Relaxed structures from a DFT study of Ru at the coincidence interface of Rh(111) with β-Si3N4(0001)

They can include metastable forms and reference structures, such as a clean host or a free molecule. Learned potentials proposed many of the starting structures, and made any amorphous part.

A slab (N96Rh125RuSi72), relaxed in r2SCAN with the first 67 atoms held:
294
Lattice="13.4368 0 0 -6.7184 11.6366 0 0 0 34" pbc="T T F"
N 11.208 1.063 15.329
N 2.041 1.396 15.323
N 6.912 1.42 15.329
N 4.489 4.951 15.323
N 0.187 5.293 15.323
N 8.804 5.268 15.328
N -2.246 8.872 15.328
N 6.876 9.137 15.328
N 2.033 9.157 15.329
Si 5.164 1.599 15.392
Si -1.199 2.487 15.392
Si 9.484 3.669 15.429
Si -1.53 5.523 15.445
Si 5.546 6.323 15.445
Si 2.751 7.554 15.392
Si 5.152 9.348 15.429
Si -1.201 10.26 15.429
Si -4.018 11.432 15.445
N -2.229 3.907 15.501
N 4.496 7.736 15.501
N -2.269 11.634 15.501
N 2.239 3.88 16.629
N 8.957 0.001 16.717
Si 1.521 2.249 16.732
N -0.155 2.424 16.71
N 4.697 2.535 16.71
Si 4.01 4.074 16.732
Si 1.185 5.317 16.732
N 2.175 6.682 16.71
N -4.48 7.759 16.713
Si 10.708 0.245 16.761
Si 7.87 1.396 16.761
N 9.006 2.753 16.848
Si 8.342 6.039 16.802
N 6.59 6.101 16.846
N -1.86 6.539 16.846
Si -2.683 8.087 16.802
Si 7.775 9.151 16.802
Si 1.574 9.999 16.761
N 4.597 10.22 16.848
N -0.169 10.304 16.848
N -4.733 10.638 16.846
Rh 6.217 4.757 18.527
Rh -0.51 6.887 18.527
Rh -5.709 11.633 18.527
Rh 10.272 2.327 18.563
Rh 8.904 4.658 18.646
Rh -1.767 9.263 18.646
Rh 3.595 9.336 18.563
Rh 6.298 9.356 18.646
Rh -0.433 11.614 18.563
Rh -0.466 2.344 18.696
Rh 4.921 2.306 18.696
Rh 2.261 6.99 18.696
Rh 3.647 0.03 18.823
Rh 8.957 0.001 18.842
Rh 11.728 0.05 18.779
Rh 7.529 2.376 18.779
Rh -1.799 4.586 18.823
Rh -3.114 6.835 18.813
Rh 4.869 7.025 18.823
Rh 7.474 7.038 18.813
Rh 0.896 9.214 18.779
Rh -4.362 9.404 18.813
Rh 2.267 2.317 18.878
Rh 0.871 4.637 18.878
Rh 3.578 4.686 18.878
Si 5.313 6.248 6.324
Ru 7.362 7.023 6.361
N 4.279 7.767 6.381
N 4.488 0.015 6.501
N 11.181 3.885 6.511
N 11.164 1.055 6.695
N 2.026 1.427 6.696
N 6.946 1.44 6.701
N 4.45 4.926 6.663
N 0.216 5.285 6.697
N 8.684 5.274 6.725
N -2.212 8.808 6.699
N 1.877 9.195 6.696
N 6.829 8.998 6.769
Si 5.361 1.48 6.939
Si 12.002 2.396 6.947
Si 9.482 3.884 6.936
Si 2.651 7.808 6.916
Si 5.195 9.105 6.941
Si 2.799 0.051 6.952
Si -1.361 5.318 6.958
Si -1.412 10.175 6.956
Si 3.977 4.113 8.025
N 8.947 0.008 8.097
Si 10.685 0.188 8.058
Si 7.918 1.423 8.075
Si 1.536 2.288 8.058
N -0.233 2.494 8.148
N 2.231 3.884 8.092
Si 1.201 5.291 8.068
N -4.437 7.752 8.064
Si -2.684 7.956 8.069
Si 7.916 9.155 8.124
Si 1.496 10.052 8.08
N 4.665 10.186 8.146
N -4.466 10.585 8.147
N 4.657 2.441 8.152
N 9.015 2.833 8.192
Si 8.332 6.081 8.245
N -2.057 6.292 8.174
N 6.652 6.395 8.243
N 2.236 6.723 8.158
N -0.257 10.306 8.195
N 4.513 4.899 9.547
Si 5.54 6.332 9.54
N 4.489 7.771 9.515
N 4.454 0.01 9.566
N 11.229 0.987 9.577
N 1.96 1.419 9.578
N 6.954 1.472 9.588
Si 5.2 1.631 9.618
Si -1.185 2.415 9.626
N -2.205 3.857 9.575
N 0.24 5.339 9.587
Si 2.721 7.588 9.608
N -2.204 8.757 9.592
N 1.965 9.181 9.581
N 6.963 9.243 9.601
Si 5.207 9.375 9.625
Si -4.023 11.471 9.638
Si 9.491 3.657 9.674
N 8.804 5.258 9.685
Si -1.499 5.482 9.651
Si -1.224 10.217 9.652
Si 10.701 0.183 11.024
Si 7.92 1.409 11.032
Si 1.54 2.281 11.025
N 4.707 2.469 11.044
N 2.249 3.887 11.024
Si 3.998 4.088 10.997
Si 1.212 5.303 11.023
N 6.492 6.319 11.041
N 2.245 6.732 11.039
N 8.957 7.754 11.027
Si -2.73 7.942 11.036
Si 7.924 9.177 11.047
Si 1.525 10.03 11.026
N 2.237 11.632 11.03
N -0.215 2.443 11.052
N 8.975 2.82 11.086
Si 8.24 6.146 11.069
N -2.004 6.338 11.069
N -0.231 10.221 11.068
N 4.708 10.214 11.056
N -4.486 10.606 11.065
N 4.475 0.003 12.511
N 11.217 1.021 12.469
N 2.003 1.412 12.47
N 6.94 1.444 12.474
Si 5.186 1.615 12.491
Si -1.2 2.457 12.495
Si 9.456 3.688 12.527
N -2.236 3.883 12.515
N 4.501 4.907 12.461
N 0.227 5.328 12.469
N 8.717 5.284 12.502
Si -1.523 5.494 12.524
Si 5.525 6.333 12.497
Si 2.736 7.57 12.489
N 4.485 7.757 12.499
N -2.226 8.788 12.479
N 1.995 9.169 12.471
N 6.939 9.198 12.482
Si 5.187 9.362 12.509
Si -1.206 10.223 12.518
Si -3.991 11.449 12.521
N 8.957 0 13.935
Si 10.707 0.184 13.911
Si 7.923 1.421 13.914
Si 1.527 2.271 13.909
N -0.224 2.452 13.923
N 4.708 2.461 13.922
N 2.241 3.881 13.921
Si 3.994 4.07 13.902
Si 1.205 5.306 13.909
Si 8.25 6.146 13.935
N 2.239 6.73 13.92
N 8.956 7.759 13.942
Si -2.734 7.96 13.926
Si 7.91 9.171 13.928
Si 1.524 10.03 13.912
N 8.965 2.838 13.962
N 6.503 6.322 13.956
N -2.006 6.359 13.962
N -0.225 10.221 13.956
N 4.698 10.211 13.952
N -4.502 10.6 13.961
Rh 11.618 1.544 20.849
Rh 2.249 8.556 20.849
Rh 0.89 1.524 20.922
Rh 6.286 1.526 20.85
Rh 4.948 3.885 20.922
Rh 0.877 6.217 20.921
Rh 8.921 6.185 20.914
Rh -3.104 8.508 20.913
Rh 4.916 8.554 20.949
Rh 7.617 8.569 20.913
Rh 3.631 1.54 20.979
Rh 8.952 1.556 20.959
Rh -0.479 3.837 20.98
Rh 2.238 3.872 21.032
Rh 7.598 3.89 20.963
Rh 10.287 3.852 20.952
Rh -1.786 6.184 20.963
Rh 3.565 6.249 20.98
Rh 6.25 6.205 20.964
Rh -0.453 8.508 20.964
Rh 0.889 10.849 20.958
Rh -4.467 10.873 20.963
Rh -1.767 10.855 20.953
Rh 3.593 10.857 20.961
Rh 6.292 10.863 20.966
Rh -0.441 0.772 23.133
Rh 2.244 0.773 23.149
Rh 4.942 0.772 23.14
Rh 7.616 0.775 23.129
Rh 10.303 0.767 23.128
Rh 6.266 3.104 23.133
Rh 8.947 3.105 23.144
Rh 11.637 3.083 23.143
Rh -0.449 5.42 23.149
Rh 4.921 5.428 23.148
Rh 10.289 5.416 23.131
Rh 0.89 7.746 23.134
Rh 3.574 7.767 23.14
Rh 6.268 7.768 23.129
Rh 8.957 7.752 23.093
Rh -3.122 10.074 23.132
Rh -0.45 10.068 23.144
Rh 2.234 10.079 23.13
Rh 4.938 10.086 23.145
Rh 0.886 3.099 23.166
Rh 3.585 3.09 23.167
Rh 2.244 5.433 23.165
Rh 7.595 5.434 23.152
Rh -1.791 7.733 23.152
Rh -5.806 10.091 23.155
Rh -0.458 2.318 25.312
Rh 2.241 2.321 25.338
Rh 4.934 2.316 25.312
Rh 7.611 2.317 25.324
Rh 10.294 2.318 25.304
Rh -1.798 4.644 25.324
Rh 0.894 4.646 25.338
Rh 3.58 4.65 25.336
Rh 6.268 4.643 25.323
Rh 8.953 4.648 25.319
Rh -3.144 6.972 25.298
Rh -0.443 6.977 25.323
Rh 2.241 6.987 25.311
Rh 4.925 6.983 25.324
Rh 7.614 6.986 25.297
Rh -4.472 9.298 25.3
Rh -1.789 9.3 25.32
Rh 0.9 9.304 25.324
Rh 3.584 9.31 25.304
Rh 6.272 9.305 25.32
Rh -5.828 11.635 25.324
Rh -3.129 11.627 25.324
Rh -0.444 11.628 25.304
Rh 2.239 11.63 25.312
Rh 4.924 11.635 25.324
Rh 0.895 1.548 27.476
Rh 3.587 1.544 27.479
Rh 6.271 1.544 27.472
Rh 8.955 1.545 27.47
Rh 11.64 1.551 27.471
Rh -0.455 3.874 27.481
Rh 2.239 3.876 27.492
Rh 4.926 3.875 27.475
Rh 7.612 3.878 27.478
Rh 10.298 3.877 27.475
Rh -1.791 6.205 27.46
Rh 0.896 6.205 27.474
Rh 3.584 6.209 27.479
Rh 6.272 6.202 27.46
Rh 8.956 6.206 27.46
Rh -3.139 8.528 27.462
Rh -0.449 8.528 27.479
Rh 2.243 8.533 27.471
Rh 4.927 8.532 27.475
Rh 7.617 8.529 27.463
Rh -4.483 10.858 27.462
Rh -1.791 10.856 27.476
Rh 0.899 10.858 27.471
Rh 3.581 10.862 27.472
Rh 6.271 10.859 27.478

A slab (N96Rh124RuSi72), relaxed in r2SCAN with the first 67 atoms held:
293
Lattice="13.4368 0 0 -6.7184 11.6366 0 0 0 34" pbc="T T F"
N 11.208 1.063 15.329
N 2.041 1.396 15.323
N 6.912 1.42 15.329
N 4.489 4.951 15.323
N 0.187 5.293 15.323
N 8.804 5.268 15.328
N -2.246 8.872 15.328
N 6.876 9.137 15.328
N 2.033 9.157 15.329
Si 5.164 1.599 15.392
Si -1.199 2.487 15.392
Si 9.484 3.669 15.429
Si -1.53 5.523 15.445
Si 5.546 6.323 15.445
Si 2.751 7.554 15.392
Si 5.152 9.348 15.429
Si -1.201 10.26 15.429
Si -4.018 11.432 15.445
N -2.229 3.907 15.501
N 4.496 7.736 15.501
N -2.269 11.634 15.501
N 2.239 3.88 16.629
N 8.957 0.001 16.717
Si 1.521 2.249 16.732
N -0.155 2.424 16.71
N 4.697 2.535 16.71
Si 4.01 4.074 16.732
Si 1.185 5.317 16.732
N 2.175 6.682 16.71
N -4.48 7.759 16.713
Si 10.708 0.245 16.761
Si 7.87 1.396 16.761
N 9.006 2.753 16.848
Si 8.342 6.039 16.802
N 6.59 6.101 16.846
N -1.86 6.539 16.846
Si -2.683 8.087 16.802
Si 7.775 9.151 16.802
Si 1.574 9.999 16.761
N 4.597 10.22 16.848
N -0.169 10.304 16.848
N -4.733 10.638 16.846
Rh 6.217 4.757 18.527
Rh -0.51 6.887 18.527
Rh -5.709 11.633 18.527
Rh 10.272 2.327 18.563
Rh 8.904 4.658 18.646
Rh -1.767 9.263 18.646
Rh 3.595 9.336 18.563
Rh 6.298 9.356 18.646
Rh -0.433 11.614 18.563
Rh -0.466 2.344 18.696
Rh 4.921 2.306 18.696
Rh 2.261 6.99 18.696
Rh 3.647 0.03 18.823
Rh 8.957 0.001 18.842
Rh 11.728 0.05 18.779
Rh 7.529 2.376 18.779
Rh -1.799 4.586 18.823
Rh -3.114 6.835 18.813
Rh 4.869 7.025 18.823
Rh 7.474 7.038 18.813
Rh 0.896 9.214 18.779
Rh -4.362 9.404 18.813
Rh 2.267 2.317 18.878
Rh 0.871 4.637 18.878
Rh 3.578 4.686 18.878
N 4.478 -0.001 6.502
N 11.195 3.881 6.501
N 4.48 7.76 6.502
N 11.188 1.039 6.701
N 2.023 1.425 6.703
N 6.942 1.414 6.701
N 4.473 4.921 6.703
N 0.22 5.294 6.703
N 8.74 5.308 6.708
N -2.248 8.796 6.708
N 2.022 9.186 6.701
N 6.943 9.172 6.708
Si 5.361 1.446 6.944
Si 12.006 2.394 6.943
Si 2.786 7.801 6.943
Si 2.787 0.04 6.952
Si 9.504 3.922 6.95
Si -1.36 5.325 6.952
Si 5.29 6.274 6.952
Si 5.361 9.204 6.95
Si -1.43 10.15 6.95
N 8.957 0.001 8.095
Si 10.698 0.184 8.064
Si 7.929 1.417 8.064
Si 1.528 2.28 8.065
N 2.239 3.88 8.096
Si 3.98 4.064 8.065
Si 1.208 5.296 8.065
Si 8.245 6.16 8.071
N -4.48 7.759 8.104
Si -2.739 7.942 8.071
Si 7.929 9.175 8.071
Si 1.527 10.039 8.064
N 4.666 2.42 8.159
N -0.239 2.508 8.159
N 9.008 2.833 8.166
N -2.054 6.299 8.169
N 6.48 6.388 8.169
N 2.29 6.712 8.159
N 4.666 10.178 8.166
N -0.239 10.266 8.166
N -4.428 10.589 8.169
N 4.478 0.001 9.572
N 11.226 0.994 9.583
N 1.965 1.417 9.584
N 6.963 1.469 9.583
Si 5.214 1.614 9.627
Si -1.211 2.436 9.627
Si 9.432 3.71 9.636
N -2.241 3.88 9.572
N 4.508 4.874 9.585
N 0.243 5.348 9.584
N 8.683 5.297 9.59
Si -1.506 5.494 9.639
Si 5.509 6.316 9.639
Si 2.714 7.59 9.627
N 4.479 7.759 9.572
N -2.211 8.752 9.59
N 1.964 9.177 9.583
N 6.962 9.227 9.59
Si 5.214 9.372 9.636
Si -1.211 10.194 9.636
Si -4.005 11.467 9.639
N 8.957 0.001 11.035
Si 10.702 0.186 11.025
Si 7.925 1.42 11.025
Si 1.527 2.274 11.025
N 2.239 3.88 11.038
Si 3.985 4.066 11.025
Si 1.204 5.299 11.025
Si 8.246 6.154 11.033
N -4.48 7.759 11.045
Si -2.735 7.946 11.033
Si 7.923 9.177 11.033
Si 1.526 10.034 11.025
N -0.227 2.454 11.051
N 4.707 2.458 11.051
N 8.956 2.849 11.064
N -2.013 6.338 11.067
N 6.493 6.333 11.067
N 2.237 6.728 11.05
N -0.227 10.213 11.064
N 4.706 10.214 11.064
N -4.483 10.606 11.068
N 4.475 -0.001 12.518
N 11.214 1.024 12.472
N 1.995 1.408 12.473
N 6.943 1.444 12.472
Si 5.189 1.607 12.495
Si -1.205 2.461 12.495
Si 9.451 3.693 12.513
N -2.24 3.884 12.518
N 4.502 4.904 12.473
N 0.22 5.327 12.473
N 8.719 5.291 12.48
Si -1.53 5.494 12.521
Si 5.521 6.337 12.521
Si 2.732 7.572 12.495
N 4.481 7.757 12.518
N -2.223 8.787 12.48
N 1.996 9.172 12.472
N 6.939 9.199 12.48
Si 5.189 9.364 12.513
Si -1.205 10.22 12.513
Si -3.993 11.446 12.521
N 8.957 0.001 13.94
Si 10.706 0.185 13.911
Si 7.924 1.424 13.911
Si 1.523 2.269 13.908
N -0.227 2.453 13.924
N 4.707 2.458 13.924
N 2.239 3.88 13.927
Si 3.992 4.066 13.908
Si 1.202 5.305 13.908
Si 8.258 6.146 13.924
N 2.236 6.729 13.924
N -4.48 7.759 13.948
Si -2.733 7.96 13.924
Si 7.91 9.171 13.924
Si 1.524 10.032 13.911
N 8.962 2.843 13.956
N 6.509 6.32 13.964
N -2.009 6.358 13.964
N -0.225 10.221 13.956
N 4.697 10.213 13.956
N -4.502 10.599 13.964
Rh 2.248 8.555 20.85
Rh 0.891 1.523 20.923
Rh 6.285 1.524 20.853
Rh 11.618 1.543 20.851
Rh 4.947 3.882 20.922
Rh 0.878 6.215 20.924
Rh 8.921 6.183 20.913
Rh -3.103 8.507 20.913
Rh 4.915 8.553 20.949
Rh 7.617 8.568 20.912
Rh 3.628 1.541 20.976
Rh 8.956 1.557 20.952
Rh -0.479 3.836 20.98
Rh 10.286 3.85 20.952
Rh 2.24 3.869 21.033
Rh 7.598 3.888 20.964
Rh -1.786 6.182 20.964
Rh 3.564 6.247 20.979
Rh 6.25 6.203 20.963
Rh -0.454 8.502 20.956
Rh 0.888 10.848 20.96
Rh -4.467 10.872 20.963
Rh -1.767 10.853 20.955
Rh 3.591 10.857 20.961
Rh 6.292 10.862 20.965
Rh -0.441 0.77 23.133
Rh 7.607 0.767 23.14
Rh 10.299 0.765 23.128
Rh 6.265 3.102 23.131
Rh 8.945 3.099 23.145
Rh 11.636 3.08 23.144
Rh -0.45 5.419 23.15
Rh 4.92 5.425 23.149
Rh 10.289 5.414 23.131
Rh 0.887 7.748 23.133
Rh 8.958 7.749 23.092
Rh 3.572 7.765 23.14
Rh 6.267 7.766 23.129
Rh -3.125 10.07 23.129
Rh 2.235 10.076 23.126
Rh 4.937 10.085 23.145
Rh 2.246 0.771 23.15
Rh 4.949 0.762 23.151
Rh 0.887 3.097 23.167
Rh 3.586 3.086 23.168
Rh 2.243 5.431 23.165
Rh 7.595 5.431 23.153
Rh -1.789 7.735 23.152
Rh -5.807 10.089 23.155
Rh -0.451 10.079 23.156
Rh -0.459 2.315 25.312
Rh 2.243 2.316 25.34
Rh 4.94 2.302 25.311
Rh 7.602 2.301 25.322
Rh 10.29 2.313 25.306
Rh -1.799 4.641 25.323
Rh 0.894 4.644 25.338
Rh 3.577 4.649 25.335
Rh 6.267 4.638 25.321
Rh 8.955 4.646 25.317
Rh -3.144 6.969 25.296
Rh -0.444 6.978 25.323
Rh 2.24 6.983 25.309
Rh 4.923 6.98 25.323
Rh 7.614 6.983 25.296
Rh -4.47 9.297 25.299
Rh -1.783 9.309 25.318
Rh 0.892 9.313 25.321
Rh 3.581 9.309 25.302
Rh 6.271 9.303 25.32
Rh -5.83 11.633 25.322
Rh -3.116 11.624 25.321
Ru -0.444 11.629 25.331
Rh 2.225 11.626 25.309
Rh 4.925 11.633 25.322
Rh 0.895 1.544 27.474
Rh 3.585 1.541 27.485
Rh 6.269 1.532 27.469
Rh 8.956 1.542 27.476
Rh 11.638 1.547 27.47
Rh -0.456 3.871 27.48
Rh 2.24 3.873 27.49
Rh 4.926 3.874 27.472
Rh 7.611 3.877 27.474
Rh 10.296 3.873 27.473
Rh -1.792 6.205 27.458
Rh 0.896 6.205 27.472
Rh 3.582 6.206 27.477
Rh 6.271 6.198 27.457
Rh 8.956 6.203 27.458
Rh -3.142 8.525 27.458
Rh -0.449 8.524 27.484
Rh 2.244 8.53 27.468
Rh 4.925 8.53 27.473
Rh 7.617 8.526 27.46
Rh -4.485 10.854 27.459
Rh -1.783 10.858 27.469
Rh 0.889 10.861 27.465
Rh 3.582 10.858 27.469
Rh 6.27 10.857 27.477

A slab (N96Rh125RuSi72), relaxed in r2SCAN with the first 67 atoms held:
294
Lattice="13.4368 0 0 -6.7184 11.6366 0 0 0 34" pbc="T T F"
N 11.208 1.063 15.329
N 2.041 1.396 15.323
N 6.912 1.42 15.329
N 4.489 4.951 15.323
N 0.187 5.293 15.323
N 8.804 5.268 15.328
N -2.246 8.872 15.328
N 6.876 9.137 15.328
N 2.033 9.157 15.329
Si 5.164 1.599 15.392
Si -1.199 2.487 15.392
Si 9.484 3.669 15.429
Si -1.53 5.523 15.445
Si 5.546 6.323 15.445
Si 2.751 7.554 15.392
Si 5.152 9.348 15.429
Si -1.201 10.26 15.429
Si -4.018 11.432 15.445
N -2.229 3.907 15.501
N 4.496 7.736 15.501
N -2.269 11.634 15.501
N 2.239 3.88 16.629
N 8.957 0.001 16.717
Si 1.521 2.249 16.732
N -0.155 2.424 16.71
N 4.697 2.535 16.71
Si 4.01 4.074 16.732
Si 1.185 5.317 16.732
N 2.175 6.682 16.71
N -4.48 7.759 16.713
Si 10.708 0.245 16.761
Si 7.87 1.396 16.761
N 9.006 2.753 16.848
Si 8.342 6.039 16.802
N 6.59 6.101 16.846
N -1.86 6.539 16.846
Si -2.683 8.087 16.802
Si 7.775 9.151 16.802
Si 1.574 9.999 16.761
N 4.597 10.22 16.848
N -0.169 10.304 16.848
N -4.733 10.638 16.846
Rh 6.217 4.757 18.527
Rh -0.51 6.887 18.527
Rh -5.709 11.633 18.527
Rh 10.272 2.327 18.563
Rh 8.904 4.658 18.646
Rh -1.767 9.263 18.646
Rh 3.595 9.336 18.563
Rh 6.298 9.356 18.646
Rh -0.433 11.614 18.563
Rh -0.466 2.344 18.696
Rh 4.921 2.306 18.696
Rh 2.261 6.99 18.696
Rh 3.647 0.03 18.823
Rh 8.957 0.001 18.842
Rh 11.728 0.05 18.779
Rh 7.529 2.376 18.779
Rh -1.799 4.586 18.823
Rh -3.114 6.835 18.813
Rh 4.869 7.025 18.823
Rh 7.474 7.038 18.813
Rh 0.896 9.214 18.779
Rh -4.362 9.404 18.813
Rh 2.267 2.317 18.878
Rh 0.871 4.637 18.878
Rh 3.578 4.686 18.878
Ru -4.412 8.908 6.077
N 11.199 3.846 6.493
N 4.489 7.725 6.486
N -2.28 11.56 6.514
N 11.175 1.013 6.688
N 1.983 1.184 6.738
N 6.883 1.358 6.718
N 4.47 4.881 6.692
N 0.224 5.269 6.692
N 8.764 5.303 6.668
N -2.309 8.769 6.654
N 2.046 9.152 6.695
N 6.963 9.185 6.698
Si -4.114 11.283 6.788
Si 12.023 2.35 6.936
Si 9.509 3.898 6.928
Si -1.353 5.281 6.949
Si 5.28 6.234 6.939
Si 2.789 7.754 6.938
Si 5.349 9.188 6.914
Si -1.424 10.143 6.895
Si 5.29 1.353 6.962
N -4.473 7.814 7.942
Si 1.56 2.157 8.02
N 2.235 3.808 8.045
Si 8.226 6.128 8.027
Si 10.692 0.163 8.058
Si 7.901 1.39 8.051
N -0.229 2.471 8.148
N 8.982 2.828 8.142
Si 3.971 4.012 8.052
Si 1.217 5.23 8.053
N 6.482 6.375 8.147
Si -2.683 7.914 8.099
Si 1.526 10.006 8.052
N -0.253 10.164 8.137
N 2.229 11.611 8.082
N 4.651 2.384 8.165
N -2.041 6.282 8.161
N 2.287 6.668 8.153
Si 7.902 9.274 8.183
N 4.692 10.153 8.157
N -4.468 10.589 8.368
N 11.196 3.865 9.548
N 11.221 0.977 9.573
N 1.988 1.43 9.611
N 6.966 1.453 9.58
Si 5.216 1.603 9.632
Si -1.2 2.414 9.613
Si 9.432 3.703 9.614
N 4.505 4.851 9.566
N 0.249 5.319 9.577
N 8.698 5.322 9.551
Si -1.493 5.468 9.644
Si 5.499 6.291 9.631
Si 2.7 7.562 9.619
N 4.465 7.73 9.556
N -2.196 8.729 9.579
N 1.969 9.159 9.574
N 6.925 9.191 9.633
Si 5.18 9.342 9.647
Si -1.206 10.191 9.628
N -2.217 11.626 9.602
Si -3.987 11.499 9.698
Si 10.698 0.178 11.024
Si 7.925 1.415 11.02
Si 1.529 2.28 11.028
N -0.23 2.449 11.045
N 8.947 2.859 11.045
N 2.242 3.883 11.035
Si 3.987 4.056 11.023
Si 1.205 5.29 11.028
Si 8.241 6.156 11.017
N 2.229 6.722 11.049
N -4.479 7.762 10.986
Si -2.728 7.933 11.034
Si 1.53 10.023 11.02
N 2.237 11.631 11.024
N 4.715 2.454 11.052
N -2.009 6.327 11.058
N 6.49 6.317 11.051
Si 7.927 9.194 11.06
N -0.223 10.193 11.053
N 4.691 10.2 11.063
N -4.48 10.612 11.117
N 11.212 1.019 12.466
N 1.997 1.417 12.481
N 6.947 1.441 12.468
Si 5.193 1.606 12.498
Si -1.205 2.457 12.491
Si 9.449 3.694 12.504
N 11.194 3.88 12.505
N 4.502 4.901 12.466
N 0.219 5.323 12.471
N 8.722 5.297 12.462
Si -1.529 5.487 12.523
Si 5.521 6.329 12.517
Si 2.731 7.567 12.493
N 4.482 7.749 12.506
N -2.221 8.78 12.47
N 2 9.168 12.468
N 6.937 9.191 12.49
Si 5.185 9.357 12.518
Si -1.203 10.219 12.509
Si -3.993 11.453 12.549
N -2.24 11.635 12.528
N 8.957 0 13.934
Si 10.705 0.184 13.913
Si 7.924 1.423 13.912
Si 1.523 2.274 13.914
N -0.23 2.454 13.92
N 4.71 2.46 13.923
N 8.96 2.847 13.947
N 2.239 3.883 13.924
Si 3.992 4.066 13.91
Si 1.202 5.304 13.911
Si 8.259 6.144 13.921
N 2.236 6.728 13.921
N -4.478 7.758 13.927
Si -2.731 7.96 13.925
Si 7.911 9.17 13.934
Si 1.525 10.029 13.911
N 6.51 6.316 13.956
N -2.009 6.356 13.959
N -0.224 10.215 13.95
N 4.696 10.21 13.953
N -4.502 10.597 13.977
Rh 11.618 1.544 20.849
Rh 2.249 8.556 20.849
Rh 0.89 1.524 20.922
Rh 6.285 1.526 20.85
Rh 4.947 3.884 20.922
Rh 0.877 6.217 20.921
Rh 8.921 6.185 20.914
Rh -3.104 8.508 20.913
Rh 4.916 8.554 20.949
Rh 7.617 8.569 20.913
Rh 3.63 1.54 20.979
Rh 8.952 1.555 20.959
Rh -0.479 3.837 20.98
Rh 2.238 3.872 21.031
Rh 7.598 3.89 20.963
Rh 10.286 3.852 20.952
Rh -1.786 6.183 20.963
Rh 3.565 6.248 20.98
Rh 6.25 6.204 20.964
Rh -0.454 8.508 20.964
Rh 0.889 10.848 20.958
Rh -4.467 10.873 20.963
Rh -1.767 10.854 20.953
Rh 3.592 10.857 20.961
Rh 6.292 10.862 20.966
Rh -0.441 0.771 23.133
Rh 2.244 0.773 23.149
Rh 4.942 0.771 23.14
Rh 7.616 0.774 23.129
Rh 10.303 0.766 23.128
Rh 6.266 3.104 23.133
Rh 8.947 3.104 23.143
Rh 11.637 3.082 23.143
Rh -0.449 5.419 23.149
Rh 4.921 5.427 23.148
Rh 10.289 5.415 23.131
Rh 0.89 7.746 23.134
Rh 3.574 7.766 23.14
Rh 6.268 7.767 23.129
Rh 8.957 7.752 23.092
Rh -3.122 10.073 23.132
Rh -0.45 10.067 23.144
Rh 2.234 10.078 23.13
Rh 4.938 10.085 23.145
Rh 0.886 3.099 23.166
Rh 3.585 3.09 23.167
Rh 2.244 5.433 23.165
Rh 7.595 5.434 23.152
Rh -1.791 7.733 23.152
Rh -5.807 10.09 23.155
Rh -0.458 2.317 25.312
Rh 2.241 2.32 25.338
Rh 4.934 2.315 25.312
Rh 7.61 2.316 25.324
Rh 10.294 2.317 25.304
Rh -1.799 4.643 25.324
Rh 0.894 4.645 25.338
Rh 3.58 4.649 25.337
Rh 6.268 4.642 25.323
Rh 8.953 4.647 25.319
Rh -3.144 6.972 25.298
Rh -0.443 6.976 25.323
Rh 2.241 6.986 25.311
Rh 4.925 6.982 25.324
Rh 7.614 6.985 25.298
Rh -4.472 9.298 25.3
Rh -1.789 9.299 25.32
Rh 0.9 9.303 25.324
Rh 3.584 9.309 25.304
Rh 6.272 9.304 25.32
Rh -5.828 11.634 25.324
Rh -3.129 11.626 25.324
Rh -0.444 11.627 25.304
Rh 2.239 11.629 25.312
Rh 4.924 11.634 25.324
Rh 0.894 1.547 27.476
Rh 3.587 1.543 27.479
Rh 6.271 1.543 27.472
Rh 8.954 1.544 27.47
Rh 11.64 1.55 27.471
Rh -0.455 3.873 27.481
Rh 2.239 3.876 27.492
Rh 4.926 3.875 27.475
Rh 7.612 3.877 27.478
Rh 10.298 3.876 27.475
Rh -1.791 6.205 27.46
Rh 0.896 6.205 27.474
Rh 3.584 6.208 27.479
Rh 6.272 6.202 27.46
Rh 8.956 6.205 27.46
Rh -3.139 8.527 27.462
Rh -0.449 8.528 27.479
Rh 2.243 8.532 27.471
Rh 4.927 8.531 27.475
Rh 7.617 8.528 27.463
Rh -4.483 10.857 27.462
Rh -1.791 10.855 27.476
Rh 0.899 10.857 27.471
Rh 3.581 10.861 27.472
Rh 6.271 10.858 27.478
